Relaxed structures: I-42d ZnSnP2(110) on Amm2 BaTiO3(010)

1 cell of ZnSnP2(110) on 2 of BaTiO3(010), with [1-11] along [10-1]; the film is strained by +0.7% and −0.2% in the plane and −0.2% along its normal. The learned potential PET-MAD placed the film on the substrate, for up to three pairs of terminations. DFT then relaxed up to 6 Å on each side of the interface, with the rest of the substrate held and the rest of the film rigid, and the same atoms of each slab alone.

The strained slab of I-42d ZnSnP2(110) alone (24 P, 12 Sn and 12 Zn atoms), relaxed in r2SCAN+rVV10:
48
Lattice="3.9716 5.6833 0 -3.9716 5.6833 0 0 0 35.84" pbc="T T F"
P 0.101 4.082 6.824
P -0.055 9.822 6.755
Sn -2.036 2.937 7.409
Zn -1.898 8.608 7.438
P -2.053 6.801 8.899
Zn 0.057 10.994 8.855
Sn 0.044 5.41 8.958
P 2.153 6.774 9.069
P 0.118 9.653 10.857
Sn -1.961 8.228 10.978
Zn 2.029 8.234 10.985
P -0.054 3.983 11.052
P 1.933 6.801 12.867
Zn 0.034 5.38 12.954
P -1.865 6.801 13.04
Sn 0.034 11.064 12.954
P 0.12 3.959 14.854
Zn -1.952 8.222 14.941
Sn 2.019 8.222 14.941
P -0.053 9.643 15.027
P -2.039 6.801 16.841
Sn 0.034 5.38 16.928
Zn 0.034 11.064 16.928
P 2.106 6.801 17.015
P 0.12 9.643 18.828
Sn -1.952 8.222 18.915
Zn 2.019 8.222 18.915
P -0.053 3.959 19.002
P 1.933 6.801 20.815
Zn 0.034 5.38 20.902
Sn 0.034 11.064 20.902
P -1.865 6.801 20.989
P 0.12 3.959 22.802
Zn -1.952 8.222 22.889
Sn 2.019 8.222 22.889
P -0.053 9.643 22.976
P -2.04 6.818 24.782
Sn 0.025 5.383 24.866
Zn 0.037 11.072 24.857
P 2.1 6.814 24.984
P 0.155 9.62 26.767
P -0.073 3.949 26.939
Sn -1.944 8.25 26.876
Zn 2.023 8.153 26.996
Sn -0.049 0.076 28.447
Zn 0.087 5.742 28.428
P -1.897 6.916 29.015
P 1.936 6.967 29.08
